Pt8Zn4Si3Ge (Cm)

This crystal was derived from Pt2GaSi (P21/m; itself a constructed crystal) by replacing Ga by Zn, then replacing 25% of the Si by Ge in an ordered pattern.

Method
r2SCAN: meta-GGA DFT (VASP), gave the structure
PBEsol: plane-wave DFT (GPAW), relaxed for itself
MACE-MPA-0: machine-learned potential, relaxed for itself

Computing times, on virtual CPUs of a shared Intel Xeon server
Method | k-points | One run
r2SCAN (VASP) | 5×5×5 | not given
PBEsol (GPAW) | 5×5×5 | 4.9 min on 8 CPUs
MACE-MPA-0 | n/a | under 1 s on 1 CPU
One run is the wall time to compute the 16-atom cell from scratch, at fixed geometry with those k-points, plus any analysis of its bands, orbitals and charges, which differs between methods.

The density of states is a broadened average over interpolated bands, and can be 20% or more from the value at the Fermi level itself.

Structure
The crystal is monoclinic (Cm). Its primitive cell in extended XYZ format, in Å:
16
Lattice="-5.4869 3.6187 -0.0046 5.4869 3.6187 0.0046 0.0057 -3.6187 -6.4604" pbc="T T T"
Ge -4.318 2.714 -0.619
Si 1.188 2.714 -0.565
Si -1.173 0.91 -5.872
Si 4.314 0.9 -5.867
Zn -1.692 2.714 -2.799
Zn 3.928 2.714 -2.8
Zn -3.861 0.915 -3.663
Zn 1.626 0.894 -3.658
Pt 0.059 -0.905 -4.878
Pt 0.042 2.714 -4.813
Pt -0.067 0.997 -1.618
Pt -0.067 4.431 -1.618
Pt 2.796 -0.905 -5.196
Pt -2.675 -0.905 -5.159
Pt 2.716 4.447 -1.277
Pt -2.771 4.599 -1.282

Properties
Property | r2SCAN | PBEsol | MACE-MPA-0
Formation energy (eV/atom) | −0.600 | −0.550 | −0.577
Volume per atom (Å³) | 16.03 | 15.59 | 16.14
Bulk modulus (GPa) | n/a | n/a | 108
Density of states within 0.4 eV of E_F (states/eV per atom) | 0.29 | 0.34 | n/a

It has no band gap in r2SCAN, and the states at the Fermi level are mainly Pt d and Pt p.

Stability
At 0 K, MACE-MPA-0 finds no imaginary vibration in a supercell of 64 atoms.